Relaxed structures from a DFT study of these cases:
- a 2-atom Rh cluster on bare β-Mo2N(001)
- a single Rh adatom on bare β-Mo2N(001)
- a 3-atom Rh cluster on bare β-Mo2N(001)
- a 4-atom Rh cluster on bare β-Mo2N(001)
- a 5-atom Rh cluster on bare β-Mo2N(001)
- a 6-atom Rh cluster on bare β-Mo2N(001)

They can include metastable forms and reference structures, such as a clean host or a free molecule. Learned potentials proposed many of the starting structures, and made any amorphous part.

A slab (Mo64N32Rh3, net moment 0.1 μB), relaxed in r2SCAN+rVV10 with the first 48 atoms held:
99
Lattice="12.0144 0 0 0 12.0144 0 0 0 24.9" pbc="T T F"
Mo 3.004 0 2
Mo 9.011 0 2
Mo 0 3.004 2
Mo 6.007 3.004 2
Mo 3.004 6.007 2
Mo 9.011 6.007 2
Mo 0 9.011 2
Mo 6.007 9.011 2
N 4.505 1.502 2.11
N 10.513 1.502 2.11
N 1.502 4.505 2.11
N 7.509 4.505 2.11
N 4.505 7.509 2.11
N 10.513 7.509 2.11
N 1.502 10.513 2.11
N 7.509 10.513 2.11
Mo 0 0 2.221
Mo 6.007 0 2.221
Mo 3.004 3.004 2.221
Mo 9.011 3.004 2.221
Mo 0 6.007 2.221
Mo 6.007 6.007 2.221
Mo 3.004 9.011 2.221
Mo 9.011 9.011 2.221
Mo 1.502 1.502 3.975
Mo 7.509 1.502 3.975
Mo 4.505 4.505 3.975
Mo 10.513 4.505 3.975
Mo 1.502 7.509 3.975
Mo 7.509 7.509 3.975
Mo 4.505 10.513 3.975
Mo 10.513 10.513 3.975
N 3.004 0 4.085
N 9.011 0 4.085
N 0 3.004 4.085
N 6.007 3.004 4.085
N 3.004 6.007 4.085
N 9.011 6.007 4.085
N 0 9.011 4.085
N 6.007 9.011 4.085
Mo 4.505 1.502 4.196
Mo 10.513 1.502 4.196
Mo 1.502 4.505 4.196
Mo 7.509 4.505 4.196
Mo 4.505 7.509 4.196
Mo 10.513 7.509 4.196
Mo 1.502 10.513 4.196
Mo 7.509 10.513 4.196
Mo 5.964 0.039 6.079
N 1.502 1.497 6.075
N 7.513 1.48 6.109
Mo 2.954 3.055 6.136
N 4.504 4.507 6.069
N 10.508 4.499 6.071
N 1.505 7.515 6.072
N 7.525 7.494 6.065
N 4.524 10.501 6.088
N 10.523 10.494 6.068
Mo 0.007 0.003 6.178
Mo 9.004 2.994 6.181
Mo 6.002 6.005 6.166
Mo 12.01 6.013 6.155
Mo 3.014 9.024 6.186
Mo 9.043 8.981 6.175
Mo 0.006 3.022 6.287
Mo 6.063 3.041 6.254
Mo 2.982 6.003 6.285
Mo 9.046 6.03 6.286
Mo 6.023 8.986 6.287
Mo 11.993 8.976 6.289
Mo 2.966 11.956 6.252
Mo 9.033 12 6.297
Mo 7.54 10.484 7.943
Mo 10.515 1.476 7.961
Mo 1.503 4.504 7.966
Mo 7.45 4.483 8.027
Mo 4.527 7.512 7.961
Mo 7.531 7.519 8.049
Mo 10.53 7.491 7.973
Mo 1.534 10.567 8.031
Mo 1.597 1.397 8.093
Mo 4.449 1.584 8.146
Mo 7.578 1.676 8.132
Mo 4.585 4.415 8.089
Mo 10.527 4.505 8.052
Mo 1.492 7.48 8.053
Mo 4.35 10.427 8.107
Mo 10.511 10.489 8.053
N 6.104 11.83 8.1
N 2.936 3.062 8.299
N 6.005 6.048 8.322
N 11.977 12.011 8.34
N 9.091 3.055 8.388
N 12.008 6 8.369
N 2.932 8.918 8.389
N 9.07 8.955 8.382
Rh 3.178 0.042 9.717
Rh 5.989 2.922 9.722
Rh 5.867 0.288 9.948

A slab (Mo64N32Rh3), relaxed in RPBE with the first 48 atoms held:
99
Lattice="12.0144 0 0 0 12.0144 0 0 0 24.9" pbc="T T F"
Mo 3.004 0 2
Mo 9.011 0 2
Mo 0 3.004 2
Mo 6.007 3.004 2
Mo 3.004 6.007 2
Mo 9.011 6.007 2
Mo 0 9.011 2
Mo 6.007 9.011 2
N 4.505 1.502 2.11
N 10.513 1.502 2.11
N 1.502 4.505 2.11
N 7.509 4.505 2.11
N 4.505 7.509 2.11
N 10.513 7.509 2.11
N 1.502 10.513 2.11
N 7.509 10.513 2.11
Mo 0 0 2.221
Mo 6.007 0 2.221
Mo 3.004 3.004 2.221
Mo 9.011 3.004 2.221
Mo 0 6.007 2.221
Mo 6.007 6.007 2.221
Mo 3.004 9.011 2.221
Mo 9.011 9.011 2.221
Mo 1.502 1.502 3.975
Mo 7.509 1.502 3.975
Mo 4.505 4.505 3.975
Mo 10.513 4.505 3.975
Mo 1.502 7.509 3.975
Mo 7.509 7.509 3.975
Mo 4.505 10.513 3.975
Mo 10.513 10.513 3.975
N 3.004 0 4.085
N 9.011 0 4.085
N 0 3.004 4.085
N 6.007 3.004 4.085
N 3.004 6.007 4.085
N 9.011 6.007 4.085
N 0 9.011 4.085
N 6.007 9.011 4.085
Mo 4.505 1.502 4.196
Mo 10.513 1.502 4.196
Mo 1.502 4.505 4.196
Mo 7.509 4.505 4.196
Mo 4.505 7.509 4.196
Mo 10.513 7.509 4.196
Mo 1.502 10.513 4.196
Mo 7.509 10.513 4.196
Mo 5.995 0.012 6.097
N 1.499 1.503 6.124
N 7.514 1.489 6.145
N 4.503 4.508 6.123
N 10.507 4.504 6.122
N 1.503 7.516 6.123
N 7.52 7.499 6.118
N 4.518 10.506 6.141
N 10.523 10.501 6.119
Mo 2.962 3.045 6.224
Mo 12.006 6.017 6.229
Mo 9.028 8.994 6.243
Mo 0.008 0.009 6.254
Mo 6.046 3.036 6.301
Mo 8.996 2.994 6.257
Mo 12.011 3.017 6.343
Mo 2.99 6.012 6.343
Mo 5.997 6 6.252
Mo 9.041 6.031 6.338
Mo 3.014 9.026 6.259
Mo 6.024 8.998 6.345
Mo 11.991 8.98 6.338
Mo 2.974 11.977 6.301
Mo 9.024 11.998 6.348
Mo 7.514 10.51 8.047
Mo 10.509 1.485 8.063
Mo 1.496 4.509 8.065
Mo 7.444 4.465 8.13
Mo 10.524 4.509 8.127
Mo 1.495 7.496 8.127
Mo 4.52 7.511 8.062
Mo 7.525 7.516 8.125
Mo 10.522 7.499 8.067
Mo 10.507 10.494 8.126
Mo 1.543 10.578 8.132
Mo 1.604 1.422 8.174
Mo 7.53 1.641 8.203
Mo 4.583 4.408 8.174
Mo 4.367 10.489 8.198
N 6.077 11.93 8.184
Mo 4.473 1.53 8.264
N 11.973 0.003 8.446
N 2.937 3.071 8.424
N 6.004 6.048 8.445
N 9.079 3.045 8.485
N 12.004 6.014 8.48
N 2.959 8.94 8.486
N 9.046 8.975 8.484
Rh 3.097 0.026 9.896
Rh 5.983 2.926 9.892
Rh 5.864 0.18 10.116

A slab (Mo64N32Rh4), relaxed in PBEsol with the first 48 atoms held:
100
Lattice="12.0144 0 0 0 12.0144 0 0 0 24.9" pbc="T T F"
Mo 3.004 0 2
Mo 9.011 0 2
Mo 0 3.004 2
Mo 6.007 3.004 2
Mo 3.004 6.007 2
Mo 9.011 6.007 2
Mo 0 9.011 2
Mo 6.007 9.011 2
N 4.505 1.502 2.11
N 10.513 1.502 2.11
N 1.502 4.505 2.11
N 7.509 4.505 2.11
N 4.505 7.509 2.11
N 10.513 7.509 2.11
N 1.502 10.513 2.11
N 7.509 10.513 2.11
Mo 0 0 2.221
Mo 6.007 0 2.221
Mo 3.004 3.004 2.221
Mo 9.011 3.004 2.221
Mo 0 6.007 2.221
Mo 6.007 6.007 2.221
Mo 3.004 9.011 2.221
Mo 9.011 9.011 2.221
Mo 1.502 1.502 3.975
Mo 7.509 1.502 3.975
Mo 4.505 4.505 3.975
Mo 10.513 4.505 3.975
Mo 1.502 7.509 3.975
Mo 7.509 7.509 3.975
Mo 4.505 10.513 3.975
Mo 10.513 10.513 3.975
N 3.004 0 4.085
N 9.011 0 4.085
N 0 3.004 4.085
N 6.007 3.004 4.085
N 3.004 6.007 4.085
N 9.011 6.007 4.085
N 0 9.011 4.085
N 6.007 9.011 4.085
Mo 4.505 1.502 4.196
Mo 10.513 1.502 4.196
Mo 1.502 4.505 4.196
Mo 7.509 4.505 4.196
Mo 4.505 7.509 4.196
Mo 10.513 7.509 4.196
Mo 1.502 10.513 4.196
Mo 7.509 10.513 4.196
N 1.489 1.52 6.043
N 10.513 4.509 6.048
N 1.501 7.508 6.048
N 10.519 10.504 6.045
N 7.506 1.5 6.115
Mo 9.022 3.013 6.143
Mo 2.964 3.063 6.15
N 4.494 4.515 6.066
Mo 12.012 6.014 6.13
N 7.507 7.509 6.058
Mo 9.056 8.969 6.121
N 4.485 10.519 6.057
Mo 0.002 12.008 6.132
Mo 6.037 11.972 6.136
Mo 9.043 0.028 6.223
Mo 0.03 3.049 6.243
Mo 6.009 3.024 6.237
Mo 6.001 6.011 6.155
Mo 9.048 6.04 6.242
Mo 0.005 8.996 6.248
Mo 3.005 9.008 6.157
Mo 5.956 8.977 6.228
Mo 2.932 11.976 6.226
Mo 2.967 5.998 6.251
Mo 10.508 7.504 7.949
Mo 1.5 10.526 7.944
Mo 1.519 1.511 8.011
Mo 10.529 1.469 8.01
Mo 4.404 1.566 7.96
Mo 1.481 4.533 7.954
Mo 7.445 4.487 8.018
Mo 10.529 4.541 8.017
Mo 1.476 7.489 8.017
Mo 4.549 7.546 8.019
Mo 10.47 10.564 8.043
N 5.664 0.031 8.115
Mo 7.702 1.682 8.14
Mo 4.544 4.442 8.062
Mo 7.429 7.581 8.058
Mo 4.396 10.371 8.061
Mo 7.606 10.415 8.117
N 2.902 3.094 8.321
N 9.115 3.109 8.313
N 5.994 6.015 8.281
N 12.006 6.023 8.324
N 2.901 8.936 8.332
N 9.075 8.949 8.267
N 0.048 12.006 8.268
Rh 9.004 0.034 9.592
Rh 6.01 2.766 9.598
Rh 6.075 9.287 9.67
Rh 6.401 0.035 9.866

A slab (Mo64N32Rh4), relaxed in PBEsol with the first 48 atoms held:
100
Lattice="12.0144 0 0 0 12.0144 0 0 0 24.9" pbc="T T F"
Mo 3.004 0 2
Mo 9.011 0 2
Mo 0 3.004 2
Mo 6.007 3.004 2
Mo 3.004 6.007 2
Mo 9.011 6.007 2
Mo 0 9.011 2
Mo 6.007 9.011 2
N 4.505 1.502 2.11
N 10.513 1.502 2.11
N 1.502 4.505 2.11
N 7.509 4.505 2.11
N 4.505 7.509 2.11
N 10.513 7.509 2.11
N 1.502 10.513 2.11
N 7.509 10.513 2.11
Mo 0 0 2.221
Mo 6.007 0 2.221
Mo 3.004 3.004 2.221
Mo 9.011 3.004 2.221
Mo 0 6.007 2.221
Mo 6.007 6.007 2.221
Mo 3.004 9.011 2.221
Mo 9.011 9.011 2.221
Mo 1.502 1.502 3.975
Mo 7.509 1.502 3.975
Mo 4.505 4.505 3.975
Mo 10.513 4.505 3.975
Mo 1.502 7.509 3.975
Mo 7.509 7.509 3.975
Mo 4.505 10.513 3.975
Mo 10.513 10.513 3.975
N 3.004 0 4.085
N 9.011 0 4.085
N 0 3.004 4.085
N 6.007 3.004 4.085
N 3.004 6.007 4.085
N 9.011 6.007 4.085
N 0 9.011 4.085
N 6.007 9.011 4.085
Mo 4.505 1.502 4.196
Mo 10.513 1.502 4.196
Mo 1.502 4.505 4.196
Mo 7.509 4.505 4.196
Mo 4.505 7.509 4.196
Mo 10.513 7.509 4.196
Mo 1.502 10.513 4.196
Mo 7.509 10.513 4.196
Mo 9.014 3 5.945
N 1.512 1.491 6.054
N 7.516 1.495 6.089
N 4.503 4.505 6.051
N 10.52 4.499 6.087
Mo 5.955 6.059 6.075
N 1.498 7.51 6.056
N 7.51 7.511 6.051
Mo 2.993 9.022 6.143
N 4.504 10.517 6.056
N 10.524 10.502 6.054
Mo 0.032 11.982 6.144
Mo 6.005 0.008 6.176
Mo 5.939 2.927 6.222
Mo 3.015 3.009 6.168
Mo 12.006 6.009 6.177
Mo 9.088 6.075 6.221
Mo 9.006 8.999 6.168
Mo 0.018 3.001 6.26
Mo 3.001 6.018 6.259
Mo 0.024 9.028 6.262
Mo 5.997 9.014 6.259
Mo 2.987 11.991 6.262
Mo 9.014 11.997 6.26
Mo 10.524 1.49 7.92
N 9.106 2.917 7.946
Mo 4.496 7.519 7.94
Mo 1.48 1.488 8.026
Mo 4.546 1.556 8.033
Mo 1.505 4.488 7.957
Mo 7.485 4.53 8.043
Mo 1.517 7.506 8.027
Mo 10.459 7.469 8.034
Mo 1.514 10.5 7.957
Mo 4.509 10.499 8.027
Mo 7.527 10.509 7.956
Mo 10.527 10.535 8.026
Mo 7.382 1.473 8.106
Mo 4.577 4.412 8.073
Mo 10.542 4.632 8.104
Mo 7.604 7.436 8.073
N 5.939 6.075 8.171
N 2.966 2.99 8.302
N 0.07 6.037 8.343
N 2.993 9.022 8.319
N 9.025 9.048 8.302
N 5.979 11.946 8.342
N 0.04 11.974 8.324
Rh 6.184 3.213 9.697
Rh 8.802 5.824 9.697
Rh 8.84 3.158 9.867
Rh 7.479 4.534 11.375

A slab (Mo64N32Rh4), relaxed in PBEsol with the first 48 atoms held:
100
Lattice="12.0144 0 0 0 12.0144 0 0 0 24.9" pbc="T T F"
Mo 3.004 0 2
Mo 9.011 0 2
Mo 0 3.004 2
Mo 6.007 3.004 2
Mo 3.004 6.007 2
Mo 9.011 6.007 2
Mo 0 9.011 2
Mo 6.007 9.011 2
N 4.505 1.502 2.11
N 10.513 1.502 2.11
N 1.502 4.505 2.11
N 7.509 4.505 2.11
N 4.505 7.509 2.11
N 10.513 7.509 2.11
N 1.502 10.513 2.11
N 7.509 10.513 2.11
Mo 0 0 2.221
Mo 6.007 0 2.221
Mo 3.004 3.004 2.221
Mo 9.011 3.004 2.221
Mo 0 6.007 2.221
Mo 6.007 6.007 2.221
Mo 3.004 9.011 2.221
Mo 9.011 9.011 2.221
Mo 1.502 1.502 3.975
Mo 7.509 1.502 3.975
Mo 4.505 4.505 3.975
Mo 10.513 4.505 3.975
Mo 1.502 7.509 3.975
Mo 7.509 7.509 3.975
Mo 4.505 10.513 3.975
Mo 10.513 10.513 3.975
N 3.004 0 4.085
N 9.011 0 4.085
N 0 3.004 4.085
N 6.007 3.004 4.085
N 3.004 6.007 4.085
N 9.011 6.007 4.085
N 0 9.011 4.085
N 6.007 9.011 4.085
Mo 4.505 1.502 4.196
Mo 10.513 1.502 4.196
Mo 1.502 4.505 4.196
Mo 7.509 4.505 4.196
Mo 4.505 7.509 4.196
Mo 10.513 7.509 4.196
Mo 1.502 10.513 4.196
Mo 7.509 10.513 4.196
N 7.522 1.486 6.045
N 10.495 4.519 6.04
N 7.515 7.51 6.047
N 4.524 10.489 6.044
N 10.52 10.512 6.046
Mo 8.996 3.021 6.137
N 4.525 4.507 6.055
Mo 11.973 6.039 6.113
N 1.501 7.504 6.058
Mo 9.013 9.008 6.121
Mo 6.04 11.963 6.145
N 1.524 1.502 6.154
Mo 2.985 3.022 6.185
Mo 6.062 3.031 6.218
Mo 11.979 3.012 6.216
Mo 3.061 6.048 6.225
Mo 6.001 6.021 6.151
Mo 9.009 6.024 6.241
Mo 2.998 9.004 6.162
Mo 6.047 9.004 6.247
Mo 11.983 8.989 6.244
Mo 0.029 11.993 6.169
Mo 8.97 11.958 6.232
Mo 3.025 11.978 6.314
Mo 7.507 4.498 7.935
Mo 10.508 7.513 7.936
Mo 7.539 10.484 7.943
Mo 4.716 1.494 7.975
Mo 7.504 1.481 8.008
Mo 10.457 1.523 8
Mo 10.516 4.454 8.05
Mo 4.478 7.489 7.997
Mo 7.551 7.522 8.014
Mo 1.486 10.449 8.026
Mo 4.494 10.498 8.034
Mo 10.466 10.484 8.012
N 3.473 2.997 8.144
Mo 4.641 4.676 8.061
Mo 1.595 7.462 8.057
Mo 1.053 1.52 8.187
Mo 1.272 4.543 8.159
N 8.946 3.013 8.283
N 6.12 6.106 8.339
N 11.931 6.093 8.254
N 3.022 8.999 8.303
N 9.013 8.995 8.329
N 6.115 11.897 8.319
N 11.873 11.896 8.326
Rh 2.91 0.255 9.208
Rh 2.902 5.702 9.598
Rh 2.559 2.917 9.801
Rh 11.912 3.07 9.754

A slab (Mo64N32Rh4), relaxed in PBEsol with the first 48 atoms held:
100
Lattice="12.0144 0 0 0 12.0144 0 0 0 24.9" pbc="T T F"
Mo 3.004 0 2
Mo 9.011 0 2
Mo 0 3.004 2
Mo 6.007 3.004 2
Mo 3.004 6.007 2
Mo 9.011 6.007 2
Mo 0 9.011 2
Mo 6.007 9.011 2
N 4.505 1.502 2.11
N 10.513 1.502 2.11
N 1.502 4.505 2.11
N 7.509 4.505 2.11
N 4.505 7.509 2.11
N 10.513 7.509 2.11
N 1.502 10.513 2.11
N 7.509 10.513 2.11
Mo 0 0 2.221
Mo 6.007 0 2.221
Mo 3.004 3.004 2.221
Mo 9.011 3.004 2.221
Mo 0 6.007 2.221
Mo 6.007 6.007 2.221
Mo 3.004 9.011 2.221
Mo 9.011 9.011 2.221
Mo 1.502 1.502 3.975
Mo 7.509 1.502 3.975
Mo 4.505 4.505 3.975
Mo 10.513 4.505 3.975
Mo 1.502 7.509 3.975
Mo 7.509 7.509 3.975
Mo 4.505 10.513 3.975
Mo 10.513 10.513 3.975
N 3.004 0 4.085
N 9.011 0 4.085
N 0 3.004 4.085
N 6.007 3.004 4.085
N 3.004 6.007 4.085
N 9.011 6.007 4.085
N 0 9.011 4.085
N 6.007 9.011 4.085
Mo 4.505 1.502 4.196
Mo 10.513 1.502 4.196
Mo 1.502 4.505 4.196
Mo 7.509 4.505 4.196
Mo 4.505 7.509 4.196
Mo 10.513 7.509 4.196
Mo 1.502 10.513 4.196
Mo 7.509 10.513 4.196
N 1.506 7.5 6.046
N 7.492 7.521 6.046
N 4.507 10.511 6.05
N 10.537 10.489 6.029
N 1.505 1.504 6.057
N 7.528 1.488 6.127
Mo 9.05 2.95 6.141
N 4.496 4.517 6.069
N 10.498 4.519 6.06
Mo 2.999 9.01 6.126
Mo 9.018 9.003 6.137
Mo 0.036 11.977 6.118
Mo 0.022 3.047 6.223
Mo 2.994 3.015 6.156
Mo 5.983 3.022 6.222
Mo 3.018 6.045 6.249
Mo 5.949 6.039 6.15
Mo 12.003 6.008 6.155
Mo 9.047 6.078 6.223
Mo 0.024 8.991 6.244
Mo 5.97 8.988 6.25
Mo 2.972 11.975 6.239
Mo 6.029 11.991 6.166
Mo 8.989 11.954 6.267
Mo 4.481 7.525 7.947
Mo 10.499 7.499 7.944
Mo 1.51 10.517 7.94
Mo 4.481 1.561 8.003
Mo 1.456 4.463 8.012
Mo 7.429 4.588 7.954
Mo 1.525 7.522 8.013
Mo 7.5 7.492 8.013
Mo 4.449 10.51 8.017
Mo 7.5 10.451 8.023
Mo 10.453 10.503 8.02
Mo 10.742 1.494 8.119
Mo 1.456 1.583 8.054
N 8.96 3.313 8.114
Mo 4.566 4.464 8.074
Mo 10.651 4.612 8.058
Mo 7.153 1.454 8.161
N 2.99 3.026 8.292
N 0.071 6.105 8.337
N 5.922 6.108 8.324
N 2.986 9.012 8.323
N 9.012 8.955 8.283
N 0.058 11.932 8.254
N 5.877 11.915 8.332
Rh 8.946 0.145 9.281
Rh 11.782 2.983 9.717
Rh 6.238 3.078 9.682
Rh 9.039 2.668 9.884

A slab (Mo64N32Rh4), relaxed in PBEsol with the first 48 atoms held:
100
Lattice="12.0144 0 0 0 12.0144 0 0 0 24.9" pbc="T T F"
Mo 3.004 0 2
Mo 9.011 0 2
Mo 0 3.004 2
Mo 6.007 3.004 2
Mo 3.004 6.007 2
Mo 9.011 6.007 2
Mo 0 9.011 2
Mo 6.007 9.011 2
N 4.505 1.502 2.11
N 10.513 1.502 2.11
N 1.502 4.505 2.11
N 7.509 4.505 2.11
N 4.505 7.509 2.11
N 10.513 7.509 2.11
N 1.502 10.513 2.11
N 7.509 10.513 2.11
Mo 0 0 2.221
Mo 6.007 0 2.221
Mo 3.004 3.004 2.221
Mo 9.011 3.004 2.221
Mo 0 6.007 2.221
Mo 6.007 6.007 2.221
Mo 3.004 9.011 2.221
Mo 9.011 9.011 2.221
Mo 1.502 1.502 3.975
Mo 7.509 1.502 3.975
Mo 4.505 4.505 3.975
Mo 10.513 4.505 3.975
Mo 1.502 7.509 3.975
Mo 7.509 7.509 3.975
Mo 4.505 10.513 3.975
Mo 10.513 10.513 3.975
N 3.004 0 4.085
N 9.011 0 4.085
N 0 3.004 4.085
N 6.007 3.004 4.085
N 3.004 6.007 4.085
N 9.011 6.007 4.085
N 0 9.011 4.085
N 6.007 9.011 4.085
Mo 4.505 1.502 4.196
Mo 10.513 1.502 4.196
Mo 1.502 4.505 4.196
Mo 7.509 4.505 4.196
Mo 4.505 7.509 4.196
Mo 10.513 7.509 4.196
Mo 1.502 10.513 4.196
Mo 7.509 10.513 4.196
Mo 8.992 3.023 5.972
N 4.501 4.506 6.05
Mo 5.963 6.051 6.035
N 1.513 1.492 6.057
N 7.515 1.496 6.092
N 10.519 4.5 6.089
N 1.497 7.51 6.055
N 7.509 7.513 6.05
Mo 2.996 9.019 6.139
N 4.505 10.517 6.055
N 10.522 10.502 6.058
Mo 0.03 11.984 6.143
Mo 6.004 0.011 6.175
Mo 5.946 2.934 6.224
Mo 3.017 3.012 6.176
Mo 12.003 6.01 6.177
Mo 9.081 6.068 6.223
Mo 9.003 8.997 6.177
Mo 0.022 2.998 6.261
Mo 3.003 6.019 6.259
Mo 0.021 9.019 6.261
Mo 5.996 9.011 6.259
Mo 2.995 11.993 6.261
Mo 9.016 11.993 6.262
Mo 10.54 1.475 7.908
Mo 4.507 7.509 7.931
Mo 1.492 1.475 8.025
Mo 4.543 1.544 8.028
N 9.149 2.877 7.963
Mo 1.501 4.485 7.951
Mo 7.459 4.554 8.037
Mo 1.519 7.501 8.024
Mo 10.471 7.471 8.029
Mo 1.523 10.492 7.95
Mo 4.515 10.497 8.024
Mo 7.531 10.513 7.951
Mo 10.54 10.522 8.025
Mo 7.383 1.477 8.106
Mo 4.547 4.386 8.076
Mo 10.539 4.631 8.103
N 5.948 6.067 8.12
Mo 7.63 7.467 8.076
N 2.957 2.979 8.319
N 0.07 6.033 8.346
N 3.002 9.014 8.316
N 9.036 9.057 8.32
N 5.984 11.947 8.344
N 0.059 11.956 8.33
Rh 6.154 3.223 9.689
Rh 8.791 5.853 9.687
Rh 8.8 3.193 9.855
Rh 7.428 4.585 11.344

A slab (Mo64N32Rh4), relaxed in r2SCAN+rVV10 with the first 48 atoms held:
100
Lattice="12.0144 0 0 0 12.0144 0 0 0 24.9" pbc="T T F"
Mo 3.004 0 2
Mo 9.011 0 2
Mo 0 3.004 2
Mo 6.007 3.004 2
Mo 3.004 6.007 2
Mo 9.011 6.007 2
Mo 0 9.011 2
Mo 6.007 9.011 2
N 4.505 1.502 2.11
N 10.513 1.502 2.11
N 1.502 4.505 2.11
N 7.509 4.505 2.11
N 4.505 7.509 2.11
N 10.513 7.509 2.11
N 1.502 10.513 2.11
N 7.509 10.513 2.11
Mo 0 0 2.221
Mo 6.007 0 2.221
Mo 3.004 3.004 2.221
Mo 9.011 3.004 2.221
Mo 0 6.007 2.221
Mo 6.007 6.007 2.221
Mo 3.004 9.011 2.221
Mo 9.011 9.011 2.221
Mo 1.502 1.502 3.975
Mo 7.509 1.502 3.975
Mo 4.505 4.505 3.975
Mo 10.513 4.505 3.975
Mo 1.502 7.509 3.975
Mo 7.509 7.509 3.975
Mo 4.505 10.513 3.975
Mo 10.513 10.513 3.975
N 3.004 0 4.085
N 9.011 0 4.085
N 0 3.004 4.085
N 6.007 3.004 4.085
N 3.004 6.007 4.085
N 9.011 6.007 4.085
N 0 9.011 4.085
N 6.007 9.011 4.085
Mo 4.505 1.502 4.196
Mo 10.513 1.502 4.196
Mo 1.502 4.505 4.196
Mo 7.509 4.505 4.196
Mo 4.505 7.509 4.196
Mo 10.513 7.509 4.196
Mo 1.502 10.513 4.196
Mo 7.509 10.513 4.196
N 10.496 4.52 6.05
N 7.521 1.489 6.062
Mo 2.975 3.015 6.128
N 4.522 4.503 6.069
Mo 11.972 6.04 6.108
N 1.498 7.506 6.071
N 7.51 7.505 6.064
Mo 9.012 9.01 6.139
N 4.522 10.492 6.06
N 10.518 10.516 6.061
N 1.527 1.498 6.174
Mo 6.063 3.044 6.247
Mo 8.999 3.025 6.159
Mo 11.97 3.001 6.245
Mo 5.997 6.015 6.176
Mo 3.073 6.062 6.248
Mo 2.994 9.005 6.178
Mo 0.031 11.999 6.192
Mo 6.039 11.966 6.162
Mo 9.018 6.031 6.274
Mo 6.056 9.012 6.28
Mo 11.974 8.981 6.276
Mo 3.021 11.976 6.348
Mo 8.962 11.957 6.268
Mo 4.687 1.526 7.99
Mo 7.465 1.498 8.039
Mo 10.468 1.524 8.02
Mo 7.503 4.487 7.954
Mo 4.477 7.487 8.011
Mo 7.554 7.525 8.043
Mo 10.524 7.5 7.957
Mo 1.489 10.453 8.046
Mo 7.535 10.491 7.966
Mo 10.465 10.479 8.04
N 3.404 3.019 8.113
Mo 10.533 4.419 8.081
Mo 1.347 4.547 8.145
Mo 4.618 4.699 8.091
Mo 1.619 7.442 8.087
Mo 4.477 10.517 8.062
Mo 1.04 1.537 8.225
N 8.945 2.998 8.326
N 11.947 6.066 8.264
N 3.024 9 8.34
N 6.127 6.11 8.39
N 9.016 8.991 8.374
N 6.093 11.9 8.357
N 11.875 11.89 8.374
Rh 2.903 0.245 9.275
Rh 2.897 5.704 9.698
Rh 2.607 2.896 9.845
Rh 11.949 3.13 9.809

A slab (Mo64N32Rh4), relaxed in RPBE with the first 48 atoms held:
100
Lattice="12.0144 0 0 0 12.0144 0 0 0 24.9" pbc="T T F"
Mo 3.004 0 2
Mo 9.011 0 2
Mo 0 3.004 2
Mo 6.007 3.004 2
Mo 3.004 6.007 2
Mo 9.011 6.007 2
Mo 0 9.011 2
Mo 6.007 9.011 2
N 4.505 1.502 2.11
N 10.513 1.502 2.11
N 1.502 4.505 2.11
N 7.509 4.505 2.11
N 4.505 7.509 2.11
N 10.513 7.509 2.11
N 1.502 10.513 2.11
N 7.509 10.513 2.11
Mo 0 0 2.221
Mo 6.007 0 2.221
Mo 3.004 3.004 2.221
Mo 9.011 3.004 2.221
Mo 0 6.007 2.221
Mo 6.007 6.007 2.221
Mo 3.004 9.011 2.221
Mo 9.011 9.011 2.221
Mo 1.502 1.502 3.975
Mo 7.509 1.502 3.975
Mo 4.505 4.505 3.975
Mo 10.513 4.505 3.975
Mo 1.502 7.509 3.975
Mo 7.509 7.509 3.975
Mo 4.505 10.513 3.975
Mo 10.513 10.513 3.975
N 3.004 0 4.085
N 9.011 0 4.085
N 0 3.004 4.085
N 6.007 3.004 4.085
N 3.004 6.007 4.085
N 9.011 6.007 4.085
N 0 9.011 4.085
N 6.007 9.011 4.085
Mo 4.505 1.502 4.196
Mo 10.513 1.502 4.196
Mo 1.502 4.505 4.196
Mo 7.509 4.505 4.196
Mo 4.505 7.509 4.196
Mo 10.513 7.509 4.196
Mo 1.502 10.513 4.196
Mo 7.509 10.513 4.196
Mo 3.017 3.012 6.02
N 1.508 1.508 6.145
N 7.514 1.49 6.112
N 4.512 4.497 6.141
N 10.509 4.513 6.132
N 1.498 7.509 6.131
N 7.505 7.507 6.112
N 4.51 10.504 6.135
N 10.513 10.521 6.117
Mo 5.999 5.997 6.249
Mo 11.979 6.047 6.244
Mo 9.003 9.017 6.215
Mo 6.021 11.976 6.241
Mo 0.005 0.014 6.26
Mo 6.065 3.033 6.321
Mo 9.022 3.011 6.253
Mo 11.97 2.975 6.282
Mo 9.008 6.02 6.345
Mo 3.055 6.055 6.302
Mo 3 9.014 6.26
Mo 6.035 9.026 6.336
Mo 11.973 8.986 6.331
Mo 3.008 12.006 6.299
Mo 8.975 11.982 6.333
Mo 4.457 1.456 8.117
Mo 7.485 1.513 8.116
Mo 10.576 1.589 8.132
N 2.992 2.982 8.094
Mo 7.504 4.484 8.065
Mo 4.436 7.462 8.136
Mo 7.507 7.526 8.115
Mo 10.508 7.529 8.066
Mo 7.507 10.508 8.067
Mo 10.491 10.491 8.119
Mo 1.578 10.58 8.139
Mo 1.372 1.388 8.21
Mo 10.62 4.431 8.175
Mo 1.453 4.474 8.245
Mo 4.545 4.636 8.205
Mo 1.558 7.396 8.177
Mo 4.449 10.625 8.179
N 11.929 6.083 8.449
N 3.009 9.009 8.427
N 8.97 3.012 8.457
N 6.08 6.047 8.48
N 8.989 9.012 8.48
N 11.915 11.925 8.469
N 6.075 11.99 8.463
Rh 3.042 0.219 9.892
Rh 0.164 3.024 9.907
Rh 2.965 5.829 9.879
Rh 3.043 3.068 10.07
